Relaxed structures: P42/ncm AuBr(001) on P63/mmc WSe2(0001)

5 cells of AuBr(001) on 9 of WSe2(0001), with [110] along [1-100]; the film is strained by +0.4% and −3.4% in the plane and +2.0% along its normal. The learned potential PET-MAD placed the film on the substrate, for up to three pairs of terminations. DFT then relaxed up to 6 Å on each side of the interface, with the rest of the substrate held and the rest of the film rigid, and the same atoms of each slab alone.

The interface (30 Au, 30 Br, 72 Se and 36 W atoms), relaxed in r2SCAN+rVV10:
168
Lattice="0 5.7146 0 -14.8469 -2.8573 0 0 0 57.6" pbc="T T F"
Se -13.191 -1.912 7.227
Se -14.841 0.946 7.227
Se -11.541 0.946 7.227
Se -8.242 0.946 7.227
Se -4.942 0.946 7.227
Se -1.643 0.946 7.227
Se -9.892 3.803 7.227
Se -6.592 3.803 7.227
Se -3.293 3.803 7.227
W -14.843 -0.959 8.891
W -11.544 -0.959 8.891
W -8.245 -0.959 8.891
W -13.194 1.898 8.891
W -9.894 1.898 8.891
W -6.595 1.898 8.891
W -3.296 1.898 8.891
W -4.945 4.755 8.891
W -1.646 4.755 8.891
Se -13.193 -1.912 10.551
Se -14.843 0.945 10.551
Se -11.544 0.945 10.551
Se -8.245 0.945 10.551
Se -4.945 0.945 10.551
Se -1.646 0.945 10.551
Se -9.894 3.803 10.551
Se -6.595 3.802 10.551
Se -3.296 3.803 10.551
Se -11.548 -0.952 13.867
Se -8.248 -0.952 13.867
Se -4.949 -0.952 13.867
Se -13.197 1.905 13.867
Se -9.898 1.905 13.867
Se -6.599 1.905 13.867
Se -3.299 1.905 13.867
Se 0 1.905 13.867
Se -1.65 4.762 13.867
W -13.197 -1.905 15.533
W -9.898 -1.905 15.533
W -11.548 0.952 15.533
W -8.248 0.952 15.533
W -4.949 0.952 15.533
W -1.65 0.952 15.533
W -6.599 3.81 15.533
W -3.299 3.81 15.533
W 0 3.81 15.533
Se -11.548 -0.952 17.2
Se -8.248 -0.952 17.2
Se -4.949 -0.952 17.2
Se -13.197 1.905 17.2
Se -9.898 1.905 17.2
Se -6.599 1.905 17.2
Se -3.299 1.905 17.2
Se 0 1.905 17.2
Se -1.65 4.762 17.2
Se -13.197 -1.905 20.409
Se -9.898 -1.905 20.409
Se -11.548 0.952 20.409
Se -8.248 0.952 20.409
Se -4.949 0.952 20.409
Se -1.65 0.952 20.409
Se -6.599 3.81 20.409
Se -3.299 3.81 20.409
Se 0 3.81 20.409
W -11.548 -0.952 22.075
W -8.248 -0.952 22.075
W -4.949 -0.952 22.075
W -13.197 1.905 22.075
W -9.898 1.905 22.075
W -6.599 1.905 22.075
W -3.299 1.905 22.075
W 0 1.905 22.075
W -1.65 4.762 22.075
Se -13.197 -1.905 23.741
Se -9.898 -1.905 23.741
Se -11.548 0.952 23.741
Se -8.248 0.952 23.741
Se -4.949 0.952 23.741
Se -1.65 0.952 23.741
Se -6.599 3.81 23.741
Se -3.299 3.81 23.741
Se 0 3.81 23.741
Se -11.557 -0.935 27.023
Se -8.257 -0.938 27.024
Se -4.958 -0.935 27.022
Se -13.206 1.921 27.022
Se -9.906 1.921 27.023
Se -6.61 1.921 27.023
Se -3.308 1.922 27.022
Se -0.01 1.919 27.024
Se -1.656 4.777 27.023
W -13.207 -1.889 28.689
W -9.908 -1.89 28.69
W -11.556 0.971 28.688
W -8.258 0.967 28.691
W -4.959 0.971 28.688
W -1.661 0.967 28.69
W -6.606 3.825 28.69
W -3.307 3.827 28.688
W -0.007 3.824 28.691
Se -11.558 -0.93 30.351
Se -8.257 -0.943 30.353
Se -4.955 -0.93 30.351
Se -13.204 1.923 30.356
Se -9.907 1.92 30.357
Se -6.609 1.919 30.357
Se -3.311 1.925 30.354
Se -0.011 1.915 30.354
Se -1.655 4.774 30.355
Br -14.289 0.505 33.633
Br -8.352 0.517 33.635
Br -2.413 0.499 33.632
Br -11.321 3.335 33.63
Br -5.383 3.341 33.628
Au -12.799 -2.364 35.633
Au -12.811 0.495 35.635
Au -9.832 0.495 35.635
Au -6.871 0.495 35.634
Au -3.892 0.496 35.634
Au -0.934 0.493 35.633
Au -9.842 3.351 35.633
Au -6.86 3.351 35.632
Au -3.905 3.352 35.632
Au -0.923 3.35 35.633
Br -14.29 -2.362 37.622
Br -11.322 0.489 37.625
Br -5.382 0.491 37.624
Br -8.351 3.356 37.622
Br -2.414 3.351 37.621
Br -14.292 0.493 39.977
Br -8.353 0.493 39.977
Br -2.414 0.493 39.977
Br -11.322 3.351 39.977
Br -5.384 3.351 39.977
Au -14.287 -0.93 42.012
Au -11.319 -0.932 42.009
Au -8.348 -0.93 42.012
Au -5.38 -0.932 42.009
Au -14.288 1.925 42.009
Au -11.318 1.927 42.012
Au -8.35 1.925 42.009
Au -5.379 1.927 42.012
Au -2.411 1.925 42.009
Au -2.409 4.784 42.012
Br -14.291 -2.362 44.042
Br -11.322 0.495 44.042
Br -5.383 0.495 44.042
Br -8.353 3.353 44.042
Br -2.414 3.353 44.042
Br -14.287 0.495 46.399
Br -8.348 0.495 46.399
Br -2.409 0.495 46.399
Br -11.317 3.353 46.399
Br -5.378 3.353 46.399
Au -12.807 -2.365 48.389
Au -12.802 0.495 48.39
Au -9.838 0.492 48.389
Au -6.864 0.495 48.39
Au -3.899 0.492 48.389
Au -0.925 0.495 48.39
Au -6.869 3.35 48.389
Au -0.93 3.35 48.389
Au -9.833 3.352 48.39
Au -3.894 3.352 48.39
Br -14.29 -2.356 50.392
Br -11.32 0.501 50.392
Br -5.381 0.501 50.392
Br -8.351 3.358 50.392
Br -2.412 3.358 50.392

The strained slab of P42/ncm AuBr(001) alone (30 Au and 30 Br atoms), relaxed in r2SCAN+rVV10:
60
Lattice="0 5.7146 0 -14.8469 -2.8573 0 0 0 30.24" pbc="T T F"
Br -14.292 0.504 6.744
Br -8.349 0.505 6.748
Br -2.415 0.503 6.747
Br -11.322 3.36 6.743
Br -5.383 3.361 6.748
Au -12.803 -2.363 8.745
Au -12.809 0.495 8.745
Au -9.834 0.496 8.744
Au -3.895 0.495 8.75
Au -0.93 0.495 8.748
Au -9.84 3.354 8.746
Au -6.865 3.352 8.749
Au -0.926 3.352 8.746
Au -6.87 0.494 8.751
Au -3.901 3.352 8.75
Br -14.288 -2.365 10.739
Br -11.32 0.493 10.736
Br -5.382 0.493 10.742
Br -8.354 3.35 10.739
Br -2.411 3.351 10.741
Br -14.295 0.492 13.082
Br -8.356 0.492 13.082
Br -2.417 0.492 13.082
Br -11.325 3.349 13.082
Br -5.387 3.349 13.082
Au -14.29 -0.932 15.117
Au -11.322 -0.934 15.114
Au -8.352 -0.932 15.117
Au -5.383 -0.934 15.114
Au -14.292 1.924 15.114
Au -11.321 1.925 15.117
Au -8.353 1.924 15.114
Au -5.382 1.925 15.117
Au -2.414 1.924 15.114
Au -2.413 4.783 15.117
Br -14.295 -2.364 17.148
Br -11.325 0.493 17.148
Br -5.386 0.494 17.148
Br -8.356 3.351 17.148
Br -2.417 3.351 17.148
Br -14.29 0.494 19.504
Br -8.351 0.494 19.504
Br -2.412 0.494 19.504
Br -11.32 3.351 19.504
Br -5.381 3.351 19.504
Au -12.811 -2.367 21.494
Au -12.806 0.493 21.495
Au -9.841 0.491 21.494
Au -6.867 0.493 21.495
Au -3.902 0.491 21.494
Au -0.928 0.493 21.495
Au -6.872 3.348 21.494
Au -0.933 3.348 21.494
Au -9.836 3.351 21.495
Au -3.898 3.351 21.495
Br -14.293 -2.358 23.497
Br -11.323 0.499 23.497
Br -5.385 0.499 23.497
Br -8.354 3.357 23.497
Br -2.415 3.357 23.497
